Relaxed structures from a DFT study of SiCl2 adsorbed on bare NiAl(110)

They can include metastable forms and reference structures, such as a clean host or a free molecule. Learned potentials proposed many of the starting structures, and made any amorphous part.

A slab (Al32Cl2Ni32Si), relaxed in r2SCAN+rVV10 with the first 32 atoms held:
67
Lattice="11.4299 0 0 -5.7149 8.0822 0 0 0 27" pbc="T T F"
Al 1.429 0 5
Al 4.286 0 5
Al 7.144 0 5
Al 10.001 0 5
Ni 0 2.021 5
Ni 2.857 2.021 5
Ni 5.715 2.021 5
Ni 8.572 2.021 5
Al -1.429 4.041 5
Al 1.429 4.041 5
Al 4.286 4.041 5
Al 7.144 4.041 5
Ni -2.857 6.062 5
Ni 0 6.062 5
Ni 2.857 6.062 5
Ni 5.715 6.062 5
Ni 0 0 7.021
Ni 2.857 0 7.021
Ni 5.715 0 7.021
Ni 8.572 0 7.021
Al -1.429 2.021 7.021
Al 1.429 2.021 7.021
Al 4.286 2.021 7.021
Al 7.144 2.021 7.021
Ni -2.857 4.041 7.021
Ni 0 4.041 7.021
Ni 2.857 4.041 7.021
Ni 5.715 4.041 7.021
Al -4.286 6.062 7.021
Al -1.429 6.062 7.021
Al 1.429 6.062 7.021
Al 4.286 6.062 7.021
Al 4.286 0 9.017
Al 7.143 0.014 9.034
Al 10.001 0 9.019
Ni 0.002 2.038 9.035
Ni 2.857 2.037 9.035
Ni 5.705 2.027 9.025
Ni 8.579 2.027 9.02
Al 1.429 4.041 9.022
Al 7.144 4.041 9.044
Ni 0 6.046 9.035
Ni 2.856 6.044 9.035
Ni -2.847 6.056 9.025
Ni 5.708 6.055 9.019
Al -4.285 8.069 9.034
Al -1.422 4.042 9.061
Al 4.279 4.04 9.06
Ni 5.683 0.027 10.93
Ni 8.605 0.027 10.931
Ni -2.825 8.056 10.93
Ni 5.683 8.056 10.931
Ni 5.725 4.043 10.956
Ni 8.562 4.04 10.957
Al 1.431 1.905 11.088
Al -1.416 2.033 11.147
Al 7.141 2.018 11.145
Ni 0.084 4.044 11.055
Ni 2.775 4.039 11.054
Al 4.274 6.049 11.147
Al -4.283 6.064 11.145
Al 1.426 6.177 11.088
Al 4.272 2.031 11.155
Al -1.414 6.052 11.155
Si 1.431 4.04 12.848
Cl 1.398 2.429 14.179
Cl 1.464 5.645 14.186

A slab (Al32Cl2Ni32Si), relaxed in r2SCAN+rVV10 with the first 32 atoms held:
67
Lattice="11.4299 0 0 -5.7149 8.0822 0 0 0 27" pbc="T T F"
Al 1.429 0 5
Al 4.286 0 5
Al 7.144 0 5
Al 10.001 0 5
Ni 0 2.021 5
Ni 2.857 2.021 5
Ni 5.715 2.021 5
Ni 8.572 2.021 5
Al -1.429 4.041 5
Al 1.429 4.041 5
Al 4.286 4.041 5
Al 7.144 4.041 5
Ni -2.857 6.062 5
Ni 0 6.062 5
Ni 2.857 6.062 5
Ni 5.715 6.062 5
Ni 0 0 7.021
Ni 2.857 0 7.021
Ni 5.715 0 7.021
Ni 8.572 0 7.021
Al -1.429 2.021 7.021
Al 1.429 2.021 7.021
Al 4.286 2.021 7.021
Al 7.144 2.021 7.021
Ni -2.857 4.041 7.021
Ni 0 4.041 7.021
Ni 2.857 4.041 7.021
Ni 5.715 4.041 7.021
Al -4.286 6.062 7.021
Al -1.429 6.062 7.021
Al 1.429 6.062 7.021
Al 4.286 6.062 7.021
Al 4.286 0 9.044
Al 10.001 0 9.022
Ni -0.002 2.003 9.035
Ni 2.851 2.014 9.019
Ni 5.725 2.015 9.025
Ni 8.573 2.005 9.035
Al 1.429 4.041 9.019
Al 4.287 4.028 9.034
Al 7.144 4.041 9.017
Al -1.429 4.055 9.034
Ni -2.868 6.068 9.025
Ni 0.007 6.068 9.019
Ni 2.859 6.079 9.035
Ni 5.715 6.078 9.034
Al 1.422 -0.001 9.061
Al 7.15 0.001 9.06
Ni 2.825 4.015 10.931
Ni 5.747 4.015 10.93
Ni 0.032 4.068 10.931
Ni 8.54 4.068 10.93
Ni 2.868 0.002 10.956
Ni -0.01 8.081 10.956
Ni 8.655 0.003 11.054
Al 1.416 2.008 11.147
Al 4.289 2.023 11.145
Al -1.431 2.136 11.088
Al 4.289 5.947 11.087
Al -1.431 6.06 11.145
Al 1.441 6.074 11.147
Ni 5.631 8.08 11.055
Al 7.158 2.011 11.155
Al 7.129 6.072 11.155
Si 10 0 12.847
Cl 10.035 1.611 14.181
Cl 4.249 6.477 14.185

A slab (Al32Cl2Ni32Si), relaxed in rev-vdW-DF2 with the first 32 atoms held:
67
Lattice="11.5225 0 0 -5.7612 8.1476 0 0 0 27.2187" pbc="T T F"
Al 1.441 0 5.04
Al 4.321 0 5.04
Al 7.202 0 5.04
Al 10.082 0 5.04
Ni 0 2.037 5.04
Ni 2.88 2.037 5.04
Ni 5.761 2.037 5.04
Ni 8.641 2.037 5.04
Al -1.441 4.074 5.04
Al 1.441 4.074 5.04
Al 4.321 4.074 5.04
Al 7.202 4.074 5.04
Ni -2.88 6.111 5.04
Ni 0 6.111 5.04
Ni 2.88 6.111 5.04
Ni 5.761 6.111 5.04
Ni 0 0 7.078
Ni 2.88 0 7.078
Ni 5.761 0 7.078
Ni 8.641 0 7.078
Al -1.441 2.037 7.078
Al 1.441 2.037 7.078
Al 4.321 2.037 7.078
Al 7.202 2.037 7.078
Ni -2.88 4.074 7.078
Ni 0 4.074 7.078
Ni 2.88 4.074 7.078
Ni 5.761 4.074 7.078
Al -4.321 6.111 7.078
Al -1.441 6.111 7.078
Al 1.441 6.111 7.078
Al 4.321 6.111 7.078
Al 4.321 0 9.118
Al 7.209 0.002 9.135
Al 10.082 0 9.101
Ni -0.003 2.018 9.107
Ni 2.873 2.03 9.089
Ni 5.773 2.03 9.094
Ni 8.643 2.02 9.106
Al -1.441 4.091 9.107
Al 1.44 4.074 9.093
Al 4.322 4.058 9.107
Al 7.202 4.074 9.091
Ni -2.892 6.118 9.094
Ni 0.008 6.118 9.088
Ni 2.884 6.13 9.107
Ni 5.76 6.128 9.105
Al -4.329 8.147 9.135
Ni 2.89 0.002 11.047
Ni 2.846 4.042 11.022
Ni 5.795 4.042 11.021
Ni 0.035 4.106 11.022
Ni 8.608 4.107 11.021
Ni -0.009 8.146 11.047
Ni 8.717 0.004 11.15
Al 4.324 2.037 11.247
Al -1.444 2.164 11.18
Al 4.325 5.984 11.18
Al -1.443 6.111 11.247
Ni 5.685 8.144 11.15
Al 1.426 2.024 11.25
Al 7.218 2.027 11.26
Al 1.455 6.124 11.25
Al 7.185 6.121 11.26
Si 10.082 0 12.949
Cl 10.121 1.624 14.292
Cl 4.282 6.524 14.293

A slab (Al32Cl2Ni32Si), relaxed in vdW-DF2 with the first 32 atoms held:
67
Lattice="11.7522 0 0 -5.8761 8.3101 0 0 0 27.7614" pbc="T T F"
Al 1.469 0 5.141
Al 4.407 0 5.141
Al 7.346 0 5.141
Al 10.283 0 5.141
Ni 0 2.078 5.141
Ni 2.938 2.078 5.141
Ni 5.876 2.078 5.141
Ni 8.814 2.078 5.141
Al -1.469 4.155 5.141
Al 1.469 4.155 5.141
Al 4.407 4.155 5.141
Al 7.346 4.155 5.141
Ni -2.938 6.233 5.141
Ni 0 6.233 5.141
Ni 2.938 6.233 5.141
Ni 5.876 6.233 5.141
Ni 0 0 7.219
Ni 2.938 0 7.219
Ni 5.876 0 7.219
Ni 8.814 0 7.219
Al -1.469 2.078 7.219
Al 1.469 2.078 7.219
Al 4.407 2.078 7.219
Al 7.346 2.078 7.219
Ni -2.938 4.155 7.219
Ni 0 4.155 7.219
Ni 2.938 4.155 7.219
Ni 5.876 4.155 7.219
Al -4.407 6.233 7.219
Al -1.469 6.233 7.219
Al 1.469 6.233 7.219
Al 4.407 6.233 7.219
Al 4.407 0 9.316
Al 7.362 0.002 9.338
Al 10.283 0 9.313
Ni -0.004 2.055 9.275
Ni 2.926 2.065 9.258
Ni 5.892 2.065 9.263
Ni 8.816 2.058 9.271
Al 4.408 4.13 9.292
Al -1.47 4.181 9.292
Al 1.469 4.155 9.283
Al 7.345 4.155 9.282
Ni -2.954 6.246 9.264
Ni 0.012 6.245 9.258
Ni 2.942 6.255 9.275
Ni 5.875 6.253 9.271
Al -4.424 8.309 9.338
Ni 2.939 0.002 11.289
Ni 2.906 4.12 11.255
Ni 5.907 4.116 11.253
Ni 0.033 4.191 11.256
Ni 8.783 4.195 11.254
Ni -0.001 8.308 11.289
Ni 8.898 0.009 11.447
Al -1.475 2.216 11.371
Al 4.413 6.095 11.37
Ni 5.792 8.302 11.447
Al 1.454 2.067 11.484
Al 4.41 2.073 11.481
Al 7.363 2.072 11.495
Al -1.472 6.238 11.481
Al 1.485 6.244 11.484
Al 7.327 6.238 11.495
Si 10.283 0.002 13.291
Cl 10.329 1.642 14.663
Cl 4.361 6.673 14.664
